Relaxed surfaces of Nb2NiP (P21/m)

Miller indices refer to the conventional cell with roughly a = 5.0 Å, b = 3.5 Å, c = 7.0 Å, beta = 110.0°. A slab's termination, or an adsorbate's site, needn't be the most stable one. Unless it was free, the lattice is the bulk crystal's, which may come from another functional.

A (012) slab (16 Nb, 8 Ni and 8 P atoms), relaxed in r2SCAN:
32
Lattice="5.0092 0 0 -2.4055 9.6184 0 0 0 22.8637" pbc="T T F"
Ni 3.752 1.052 7.434
P 2.581 5.829 7.383
Nb 3.853 3.519 7.776
Nb 2.644 8.322 7.8
P 0.078 8.933 8.049
Ni 1.285 4.177 8.132
Nb 1.169 1.528 8.191
Nb -0.038 6.374 8.172
P 2.459 3.223 9.824
Ni 1.272 8.033 9.848
Nb 3.82 0.992 9.928
Nb 2.649 5.781 9.993
Nb -0.082 3.838 10.439
Nb -1.23 8.638 10.406
Ni 1.279 1.603 10.691
P 0.058 6.415 10.683
P 2.546 0.646 12.181
Ni 1.325 5.458 12.172
Nb 2.686 3.223 12.424
Nb 1.429 8.041 12.458
Nb -0.046 1.28 12.871
Nb -1.217 6.069 12.935
P 0.145 3.838 13.039
Ni -1.074 8.647 13.016
Nb 2.642 0.687 14.691
Ni 1.319 2.884 14.732
Nb 1.435 5.533 14.673
P 0.12 7.747 14.814
Nb 3.76 3.542 15.088
Nb 2.564 8.358 15.064
Ni -1.149 6.009 15.429
P 0.023 1.232 15.481

A (012) slab with H added as an adsorbate (1 H, 32 Nb, 16 Ni and 16 P atoms), relaxed in r2SCAN with the first 32 atoms held:
65
Lattice="2.6037 9.6184 0 -10.0185 0 0 0 0 22.8637" pbc="T T F"
P -7.437 5.829 6.133
P -2.428 5.829 6.133
Ni -6.266 1.052 6.184
Ni -1.257 1.052 6.184
Nb -6.166 3.519 6.526
Nb -1.156 3.519 6.526
Nb -7.375 8.322 6.55
Nb -2.365 8.322 6.55
P -4.931 8.933 6.799
P 0.078 8.933 6.799
Nb -8.85 1.528 6.941
Nb -3.84 1.528 6.941
Ni -8.734 4.177 6.882
Ni -3.724 4.177 6.882
Nb -5.048 6.374 6.922
Nb -0.038 6.374 6.922
P -7.56 3.223 8.574
P -2.551 3.223 8.574
Ni -3.737 8.033 8.598
Ni 1.272 8.033 8.598
Nb -6.198 0.992 8.678
Nb -1.189 0.992 8.678
Nb -7.369 5.781 8.743
Nb -2.36 5.781 8.743
Nb -5.091 3.838 9.189
Nb -0.082 3.838 9.189
Nb -6.24 8.638 9.156
Nb -1.23 8.638 9.156
Ni -8.739 1.603 9.441
Ni -3.73 1.603 9.441
P -4.951 6.415 9.433
P 0.058 6.415 9.433
P -2.47 0.645 10.929
P -7.472 0.65 10.932
Ni -3.684 5.463 10.928
Ni 1.327 5.459 10.925
Nb -7.33 3.229 11.174
Nb -2.33 3.224 11.177
Nb -3.583 8.042 11.205
Nb 1.424 8.045 11.211
Nb -5.054 1.29 11.619
Nb -0.048 1.271 11.614
Nb -6.223 6.066 11.683
Nb -1.215 6.078 11.682
P -4.86 3.842 11.795
P 0.139 3.832 11.774
Ni -6.085 8.649 11.759
Ni -1.089 8.645 11.763
Nb -7.381 0.692 13.441
Nb -2.38 0.682 13.433
Nb 1.382 5.523 13.426
Nb -3.556 5.553 13.446
Ni -8.703 2.877 13.471
Ni -3.692 2.89 13.486
P -4.926 7.757 13.537
P 0.098 7.745 13.561
Nb -6.262 3.545 13.839
Nb -1.243 3.52 13.821
Nb -7.481 8.357 13.81
Nb -2.471 8.371 13.822
P -4.987 1.238 14.231
P 0.009 1.231 14.228
Ni -6.188 6.013 14.158
Ni -1.115 6.015 14.261
H -2.525 6.581 14.867

A (012) slab with H added as an adsorbate (1 H, 32 Nb, 16 Ni and 16 P atoms), relaxed in r2SCAN with the first 32 atoms held:
65
Lattice="2.6037 9.6184 0 -10.0185 0 0 0 0 22.8637" pbc="T T F"
P -7.437 5.829 6.133
P -2.428 5.829 6.133
Ni -6.266 1.052 6.184
Ni -1.257 1.052 6.184
Nb -6.166 3.519 6.526
Nb -1.156 3.519 6.526
Nb -7.375 8.322 6.55
Nb -2.365 8.322 6.55
P -4.931 8.933 6.799
P 0.078 8.933 6.799
Nb -8.85 1.528 6.941
Nb -3.84 1.528 6.941
Ni -8.734 4.177 6.882
Ni -3.724 4.177 6.882
Nb -5.048 6.374 6.922
Nb -0.038 6.374 6.922
P -7.56 3.223 8.574
P -2.551 3.223 8.574
Ni -3.737 8.033 8.598
Ni 1.272 8.033 8.598
Nb -6.198 0.992 8.678
Nb -1.189 0.992 8.678
Nb -7.369 5.781 8.743
Nb -2.36 5.781 8.743
Nb -5.091 3.838 9.189
Nb -0.082 3.838 9.189
Nb -6.24 8.638 9.156
Nb -1.23 8.638 9.156
Ni -8.739 1.603 9.441
Ni -3.73 1.603 9.441
P -4.951 6.415 9.433
P 0.058 6.415 9.433
P -7.473 0.645 10.926
P -2.46 0.652 10.938
Ni -3.689 5.452 10.922
Ni 1.33 5.46 10.915
Nb -7.343 3.22 11.189
Nb -2.324 3.226 11.178
Nb -3.583 8.038 11.208
Nb 1.43 8.044 11.211
Nb -5.06 1.276 11.619
Nb -0.037 1.293 11.637
Nb -6.222 6.072 11.679
Nb -1.218 6.074 11.684
P -4.869 3.832 11.788
P 0.148 3.839 11.777
Ni -6.085 8.647 11.759
Ni -1.073 8.649 11.763
Nb -7.381 0.68 13.427
Nb -2.383 0.692 13.449
Nb -3.578 5.533 13.414
Nb 1.418 5.547 13.414
Ni -3.705 2.877 13.48
Ni -8.717 2.906 13.582
P -4.894 7.746 13.568
P 0.109 7.747 13.571
Nb -6.235 3.531 13.844
Nb -1.247 3.556 13.821
Nb -7.459 8.338 13.81
Nb -2.451 8.346 13.812
P -4.996 1.219 14.233
P 0.008 1.199 14.234
Ni -6.163 6.002 14.158
Ni -1.152 6.021 14.204
H 0.656 4.073 14.592

A (012) slab with N added as an adsorbate (1 N, 32 Nb, 16 Ni and 16 P atoms), relaxed in r2SCAN with the first 32 atoms held:
65
Lattice="2.6037 9.6184 0 -10.0185 0 0 0 0 22.8637" pbc="T T F"
P -7.437 5.829 6.133
P -2.428 5.829 6.133
Ni -6.266 1.052 6.184
Ni -1.257 1.052 6.184
Nb -6.166 3.519 6.526
Nb -1.156 3.519 6.526
Nb -7.375 8.322 6.55
Nb -2.365 8.322 6.55
P -4.931 8.933 6.799
P 0.078 8.933 6.799
Nb -8.85 1.528 6.941
Nb -3.84 1.528 6.941
Ni -8.734 4.177 6.882
Ni -3.724 4.177 6.882
Nb -5.048 6.374 6.922
Nb -0.038 6.374 6.922
P -7.56 3.223 8.574
P -2.551 3.223 8.574
Ni -3.737 8.033 8.598
Ni 1.272 8.033 8.598
Nb -6.198 0.992 8.678
Nb -1.189 0.992 8.678
Nb -7.369 5.781 8.743
Nb -2.36 5.781 8.743
Nb -5.091 3.838 9.189
Nb -0.082 3.838 9.189
Nb -6.24 8.638 9.156
Nb -1.23 8.638 9.156
Ni -8.739 1.603 9.441
Ni -3.73 1.603 9.441
P -4.951 6.415 9.433
P 0.058 6.415 9.433
P -7.474 0.649 10.929
P -2.461 0.646 10.926
Ni 1.323 5.444 10.923
Ni -3.676 5.465 10.924
Nb -7.327 3.224 11.176
Nb -2.324 3.231 11.162
Nb -3.581 8.046 11.197
Nb 1.43 8.037 11.202
Nb -5.057 1.287 11.611
Nb -0.046 1.28 11.615
Nb -6.234 6.06 11.675
Nb -1.213 6.075 11.686
P 0.13 3.831 11.796
P -4.85 3.862 11.796
Ni -6.08 8.637 11.759
Ni -1.073 8.646 11.763
Nb -7.386 0.683 13.438
Nb -2.352 0.687 13.433
Ni -3.729 2.818 13.43
Nb 1.393 5.518 13.421
Ni -8.68 2.89 13.485
Nb -3.56 5.524 13.525
P -4.906 7.756 13.551
P 0.138 7.764 13.553
Nb -6.273 3.522 13.829
Nb -7.454 8.348 13.809
Nb -2.451 8.388 13.777
Nb -1.205 3.494 13.914
Ni -6.162 5.994 14.145
P 0.057 1.2 14.226
P -5.003 1.229 14.253
Ni -1.088 6.138 14.29
N -2.27 4.836 14.827

A (11-2) slab (16 Nb, 8 Ni and 8 P atoms), relaxed in r2SCAN:
32
Lattice="6.1148 0 0 0.1218 7.8984 0 0 0 22.8172" pbc="T T F"
P 1.657 2.746 7.353
Ni 4.809 6.736 7.452
Nb 3.627 1.266 7.807
Nb 0.657 5.147 7.787
P 2.646 6.734 8.018
Nb 0.488 0.416 8.149
Ni 5.675 2.773 8.083
Nb 3.519 4.296 8.17
Ni 2.551 0.291 9.824
P 5.663 4.28 9.815
Nb 4.789 6.754 9.95
Nb 1.621 2.792 9.982
Nb 4.565 1.942 10.414
Nb 1.532 5.876 10.416
P 0.515 0.407 10.648
Ni 3.636 4.398 10.617
Ni 0.549 1.954 12.201
P 3.67 5.945 12.169
Nb 2.653 0.476 12.401
Nb 5.735 4.41 12.403
Nb 2.564 3.56 12.835
Nb 5.633 7.497 12.868
P 4.636 2.072 13.002
Ni 1.634 6.062 12.993
Nb 0.666 2.056 14.647
Ni 4.624 3.579 14.735
Nb 3.697 5.936 14.669
P 1.66 7.516 14.799
Nb 3.528 1.205 15.03
Nb 0.558 5.086 15.011
Ni 5.612 7.515 15.366
P 2.528 3.606 15.464

A (11-2) slab with H added as an adsorbate (1 H, 16 Nb, 8 Ni and 8 P atoms), relaxed in r2SCAN with the first 16 atoms held:
33
Lattice="6.1148 0 0 0.1218 7.8984 0 0 0 22.8172" pbc="T T F"
P 1.657 2.746 6.103
Ni 4.809 6.736 6.202
Nb 0.657 5.147 6.537
Nb 3.627 1.266 6.557
Ni 5.675 2.773 6.833
P 2.646 6.734 6.768
Nb 0.488 0.416 6.899
Nb 3.519 4.296 6.92
Ni 2.551 0.291 8.574
P 5.663 4.28 8.565
Nb 1.621 2.792 8.732
Nb 4.789 6.754 8.7
Nb 4.565 1.942 9.164
Nb 1.532 5.876 9.166
P 0.515 0.407 9.398
Ni 3.636 4.398 9.367
P 3.667 5.94 10.924
Ni 0.552 1.953 10.953
Nb 2.659 0.472 11.145
Nb 5.74 4.409 11.153
Nb 2.563 3.561 11.583
Nb 5.633 7.493 11.604
P 4.634 2.074 11.742
Ni 1.632 6.056 11.745
Nb 0.638 2.026 13.409
Nb 3.741 5.97 13.426
Ni 4.623 3.559 13.47
P 1.666 7.508 13.524
Nb 3.527 1.204 13.772
Nb 0.574 5.056 13.771
P 2.525 3.573 14.205
Ni 5.653 7.545 14.181
H 5.237 6.103 14.825

A (11-2) slab with H added as an adsorbate (1 H, 16 Nb, 8 Ni and 8 P atoms), relaxed in r2SCAN with the first 16 atoms held:
33
Lattice="6.1148 0 0 0.1218 7.8984 0 0 0 22.8172" pbc="T T F"
P 1.657 2.746 6.103
Ni 4.809 6.736 6.202
Nb 0.657 5.147 6.537
Nb 3.627 1.266 6.557
Ni 5.675 2.773 6.833
P 2.646 6.734 6.768
Nb 0.488 0.416 6.899
Nb 3.519 4.296 6.92
Ni 2.551 0.291 8.574
P 5.663 4.28 8.565
Nb 1.621 2.792 8.732
Nb 4.789 6.754 8.7
Nb 4.565 1.942 9.164
Nb 1.532 5.876 9.166
P 0.515 0.407 9.398
Ni 3.636 4.398 9.367
Ni 0.548 1.962 10.948
P 3.659 5.947 10.907
Nb 2.646 0.48 11.152
Nb 5.722 4.407 11.176
Nb 2.58 3.571 11.596
Nb 5.616 7.498 11.607
P 4.63 2.076 11.741
Ni 1.62 6.071 11.733
Nb 0.658 2.039 13.397
Nb 3.689 5.934 13.396
Ni 4.631 3.564 13.597
P 1.672 7.512 13.559
Nb 3.535 1.194 13.782
Nb 0.554 5.129 13.764
Ni 5.635 7.513 14.109
P 2.488 3.624 14.203
H 5.122 2.299 14.554

A (11-2) slab with N added as an adsorbate (1 N, 16 Nb, 8 Ni and 8 P atoms), relaxed in r2SCAN with the first 16 atoms held:
33
Lattice="6.1148 0 0 0.1218 7.8984 0 0 0 22.8172" pbc="T T F"
P 1.657 2.746 6.103
Ni 4.809 6.736 6.202
Nb 0.657 5.147 6.537
Nb 3.627 1.266 6.557
Ni 5.675 2.773 6.833
P 2.646 6.734 6.768
Nb 0.488 0.416 6.899
Nb 3.519 4.296 6.92
Ni 2.551 0.291 8.574
P 5.663 4.28 8.565
Nb 1.621 2.792 8.732
Nb 4.789 6.754 8.7
Nb 4.565 1.942 9.164
Nb 1.532 5.876 9.166
P 0.515 0.407 9.398
Ni 3.636 4.398 9.367
Ni 0.548 1.957 10.937
P 3.658 5.935 10.938
Nb 2.66 0.466 11.151
Nb 5.729 4.417 11.155
Nb 2.558 3.564 11.595
Nb 5.637 7.504 11.592
P 4.629 2.073 11.72
Ni 1.61 6.039 11.763
Nb 0.651 2.042 13.393
Ni 4.658 3.497 13.448
Nb 3.745 5.951 13.528
P 1.666 7.511 13.503
Nb 3.533 1.182 13.74
Nb 0.61 5.051 13.891
P 2.568 3.514 14.223
Ni 5.686 7.577 14.194
N 5.197 5.864 14.798

A (012) slab with O added as an adsorbate (32 Nb, 16 Ni, 1 O and 16 P atoms), relaxed in r2SCAN with the first 32 atoms held:
65
Lattice="2.6037 9.6184 0 -10.0185 0 0 0 0 22.8637" pbc="T T F"
P -7.437 5.829 6.133
P -2.428 5.829 6.133
Ni -6.266 1.052 6.184
Ni -1.257 1.052 6.184
Nb -6.166 3.519 6.526
Nb -1.156 3.519 6.526
Nb -7.375 8.322 6.55
Nb -2.365 8.322 6.55
P -4.931 8.933 6.799
P 0.078 8.933 6.799
Nb -8.85 1.528 6.941
Nb -3.84 1.528 6.941
Ni -8.734 4.177 6.882
Ni -3.724 4.177 6.882
Nb -5.048 6.374 6.922
Nb -0.038 6.374 6.922
P -7.56 3.223 8.574
P -2.551 3.223 8.574
Ni -3.737 8.033 8.598
Ni 1.272 8.033 8.598
Nb -6.198 0.992 8.678
Nb -1.189 0.992 8.678
Nb -7.369 5.781 8.743
Nb -2.36 5.781 8.743
Nb -5.091 3.838 9.189
Nb -0.082 3.838 9.189
Nb -6.24 8.638 9.156
Nb -1.23 8.638 9.156
Ni -8.739 1.603 9.441
Ni -3.73 1.603 9.441
P -4.951 6.415 9.433
P 0.058 6.415 9.433
P -2.465 0.643 10.926
P -7.475 0.652 10.927
Ni 1.32 5.447 10.921
Ni -3.678 5.468 10.938
Nb -7.326 3.226 11.174
Nb -2.318 3.231 11.164
Nb -3.584 8.044 11.193
Nb 1.432 8.039 11.207
Nb -5.059 1.282 11.604
Nb -0.047 1.278 11.613
Nb -6.233 6.067 11.67
Nb -1.22 6.066 11.687
P 0.138 3.829 11.795
P -4.85 3.866 11.798
Ni -6.08 8.645 11.757
Ni -1.075 8.637 11.766
Nb -7.379 0.686 13.433
Nb -2.362 0.686 13.433
Ni -3.728 2.816 13.406
Nb 1.414 5.52 13.415
Ni -8.688 2.893 13.485
Nb -3.515 5.544 13.527
P -4.901 7.749 13.542
P 0.131 7.758 13.559
Nb -6.271 3.519 13.823
Nb -7.457 8.351 13.808
Nb -2.454 8.396 13.779
Nb -1.212 3.508 13.892
Ni -6.134 5.991 14.135
P -4.994 1.234 14.248
P 0.044 1.224 14.223
Ni -1.055 6.129 14.304
O -2.258 4.834 14.922

A (11-2) slab with O added as an adsorbate (16 Nb, 8 Ni, 1 O and 8 P atoms), relaxed in r2SCAN with the first 16 atoms held:
33
Lattice="6.1148 0 0 0.1218 7.8984 0 0 0 22.8172" pbc="T T F"
P 1.657 2.746 6.103
Ni 4.809 6.736 6.202
Nb 0.657 5.147 6.537
Nb 3.627 1.266 6.557
Ni 5.675 2.773 6.833
P 2.646 6.734 6.768
Nb 0.488 0.416 6.899
Nb 3.519 4.296 6.92
Ni 2.551 0.291 8.574
P 5.663 4.28 8.565
Nb 1.621 2.792 8.732
Nb 4.789 6.754 8.7
Nb 4.565 1.942 9.164
Nb 1.532 5.876 9.166
P 0.515 0.407 9.398
Ni 3.636 4.398 9.367
Ni 0.553 1.955 10.941
P 3.658 5.936 10.937
Nb 2.661 0.468 11.141
Nb 5.738 4.419 11.159
Nb 2.556 3.571 11.598
Nb 5.637 7.494 11.594
P 4.63 2.068 11.708
Ni 1.621 6.047 11.764
Nb 0.646 2.033 13.395
Ni 4.64 3.497 13.426
Nb 3.776 5.992 13.497
P 1.687 7.505 13.503
Nb 3.53 1.206 13.734
Nb 0.598 5.045 13.86
P 2.554 3.54 14.218
Ni 5.705 7.594 14.223
O 5.208 5.857 14.875
